Relaxed structures: I41/amd Sn(100) on Pmn21 TaIrTe4(001)

8 cells of Sn(100) on 3 of TaIrTe4(001), with [010] along [100]; the film is strained by −1.6% and −1.9% in the plane and +1.2% along its normal. The learned potential PET-MAD placed the film on the substrate, for up to three pairs of terminations. DFT then relaxed up to 6 Å on each side of the interface, with the rest of the substrate held and the rest of the film rigid, and the same atoms of each slab alone.

The interface (Ir12Sn64Ta12Te48), relaxed in r2SCAN+rVV10:
136
Lattice="11.4514 0 0 0 12.5387 0 0 0 35.84" pbc="T T F"
Te 1.91 2.228 6.71
Te 5.727 2.228 6.71
Te 9.544 2.228 6.71
Te 1.906 8.669 6.726
Te 5.724 8.669 6.726
Te 9.541 8.669 6.726
Te 0.002 5.413 7.168
Te 3.819 5.413 7.168
Te 7.636 5.413 7.168
Te 0.001 11.709 7.29
Te 3.818 11.709 7.29
Te 7.635 11.709 7.29
Ir 3.815 9.336 8.546
Ir 7.632 9.336 8.546
Ir 11.449 9.336 8.546
Ta 0.003 2.85 8.594
Ta 3.82 2.85 8.594
Ta 7.637 2.85 8.594
Ir 1.91 0.409 8.695
Ir 5.727 0.409 8.695
Ir 9.544 0.409 8.695
Ta 1.914 6.895 8.696
Ta 5.731 6.895 8.696
Ta 9.549 6.895 8.696
Te 1.906 10.568 9.916
Te 5.723 10.568 9.916
Te 9.54 10.568 9.916
Te 1.91 4.335 10.099
Te 5.727 4.335 10.099
Te 9.544 4.335 10.099
Te 0.002 1.037 10.523
Te 3.819 1.037 10.523
Te 7.636 1.037 10.523
Te 0.005 7.537 10.573
Te 3.822 7.537 10.573
Te 7.639 7.537 10.573
Te 0.003 10.268 13.371
Te 3.814 10.269 13.371
Te 7.634 10.267 13.374
Te 0.005 3.763 13.489
Te 3.813 3.763 13.488
Te 7.634 3.764 13.482
Te 1.909 7.029 13.924
Te 5.722 7.034 13.914
Te 9.547 7.034 13.914
Te 1.909 0.756 14.039
Te 5.722 0.754 14.03
Te 9.547 0.755 14.03
Ir 1.909 3.124 15.32
Ir 5.726 3.124 15.308
Ir 9.543 3.125 15.308
Ta 1.909 9.603 15.255
Ta 5.719 9.611 15.253
Ta 9.549 9.611 15.252
Ta 3.825 5.554 15.435
Ta 7.635 5.559 15.426
Ta 11.444 5.554 15.435
Ir 3.82 12.041 15.398
Ir 7.634 12.047 15.391
Ir 11.449 12.041 15.398
Te 3.823 1.877 16.692
Te 7.635 1.88 16.689
Te 11.446 1.877 16.692
Te 3.822 8.138 16.818
Te 7.635 8.136 16.802
Te 11.447 8.138 16.818
Te 1.909 11.38 17.216
Te 5.734 11.39 17.213
Te 9.535 11.39 17.213
Te 1.909 4.935 17.323
Te 5.732 4.92 17.322
Te 9.537 4.921 17.322
Sn 7.633 10.1 20.146
Sn 1.908 7.046 20.231
Sn 1.907 0.748 20.325
Sn 4.761 2.803 20.329
Sn 10.504 2.801 20.327
Sn 7.633 3.841 20.421
Sn 7.634 6.973 20.403
Sn 4.743 9.064 20.362
Sn 10.522 9.063 20.363
Sn 7.634 0.703 20.457
Sn 1.907 3.855 20.515
Sn 4.749 5.953 20.492
Sn 10.517 5.952 20.492
Sn 1.907 10.136 20.452
Sn 4.764 12.218 20.5
Sn 10.501 12.216 20.501
Sn 1.907 7.076 23.24
Sn 7.633 10.186 23.187
Sn 1.907 0.811 23.298
Sn 4.781 2.757 23.304
Sn 10.486 2.757 23.303
Sn 4.79 9.027 23.342
Sn 10.476 9.028 23.343
Sn 7.632 0.759 23.383
Sn 1.907 3.933 23.448
Sn 7.633 3.915 23.358
Sn 4.759 5.896 23.408
Sn 10.509 5.896 23.408
Sn 7.633 7.045 23.362
Sn 1.907 10.194 23.392
Sn 4.75 12.164 23.418
Sn 10.517 12.164 23.419
Sn 1.908 1.21 26.361
Sn 7.634 1.21 26.361
Sn 4.772 2.329 26.361
Sn 10.497 2.329 26.361
Sn 1.908 4.344 26.361
Sn 7.634 4.344 26.361
Sn 4.772 5.464 26.361
Sn 10.497 5.464 26.361
Sn 1.908 7.479 26.361
Sn 7.634 7.479 26.361
Sn 4.772 8.599 26.361
Sn 10.497 8.599 26.361
Sn 1.908 10.614 26.361
Sn 7.634 10.614 26.361
Sn 4.772 11.733 26.361
Sn 10.497 11.733 26.361
Sn 1.904 0.794 29.327
Sn 7.63 0.794 29.327
Sn 4.768 2.753 29.323
Sn 10.493 2.753 29.323
Sn 1.904 3.928 29.327
Sn 7.63 3.928 29.327
Sn 4.768 5.888 29.323
Sn 10.493 5.888 29.323
Sn 1.904 7.063 29.327
Sn 7.63 7.063 29.327
Sn 4.768 9.023 29.323
Sn 10.493 9.023 29.323
Sn 1.904 10.198 29.327
Sn 7.63 10.198 29.327
Sn 4.768 12.158 29.323
Sn 10.493 12.158 29.323

The strained slab of I41/amd Sn(100) alone (Sn64), relaxed in r2SCAN+rVV10:
64
Lattice="11.4514 0 0 0 12.5387 0 0 0 22.4" pbc="T T F"
Sn 1.903 0.783 6.744
Sn 7.629 0.781 6.746
Sn 4.766 2.695 6.744
Sn 10.492 2.695 6.744
Sn 1.903 3.917 6.745
Sn 7.629 3.915 6.744
Sn 4.766 5.83 6.741
Sn 10.492 5.829 6.742
Sn 1.903 7.052 6.744
Sn 7.629 7.05 6.746
Sn 4.766 8.964 6.743
Sn 10.492 8.964 6.743
Sn 1.903 10.187 6.745
Sn 7.629 10.185 6.744
Sn 4.766 12.099 6.742
Sn 10.492 12.099 6.742
Sn 1.903 0.974 9.681
Sn 7.628 0.974 9.682
Sn 4.766 2.503 9.681
Sn 10.492 2.503 9.681
Sn 1.903 4.109 9.682
Sn 7.628 4.108 9.681
Sn 4.766 5.638 9.679
Sn 10.492 5.638 9.68
Sn 1.903 7.243 9.681
Sn 7.628 7.243 9.683
Sn 4.766 8.773 9.681
Sn 10.492 8.772 9.68
Sn 1.903 10.378 9.682
Sn 7.628 10.378 9.681
Sn 4.766 11.907 9.679
Sn 10.492 11.907 9.68
Sn 1.905 1.179 12.687
Sn 7.631 1.179 12.687
Sn 4.769 2.299 12.687
Sn 10.494 2.299 12.687
Sn 1.905 4.314 12.687
Sn 7.631 4.314 12.687
Sn 4.769 5.434 12.687
Sn 10.494 5.434 12.687
Sn 1.905 7.448 12.687
Sn 7.631 7.448 12.687
Sn 4.769 8.568 12.687
Sn 10.494 8.568 12.687
Sn 1.905 10.583 12.687
Sn 7.631 10.583 12.687
Sn 4.769 11.703 12.687
Sn 10.494 11.703 12.687
Sn 4.765 2.723 15.649
Sn 10.491 2.723 15.649
Sn 4.765 5.858 15.649
Sn 10.491 5.858 15.649
Sn 4.765 8.992 15.649
Sn 10.491 8.992 15.649
Sn 4.765 12.127 15.649
Sn 10.491 12.127 15.649
Sn 1.901 0.763 15.653
Sn 7.627 0.763 15.653
Sn 1.901 3.898 15.653
Sn 7.627 3.898 15.653
Sn 1.901 7.032 15.653
Sn 7.627 7.032 15.653
Sn 1.901 10.167 15.653
Sn 7.627 10.167 15.653
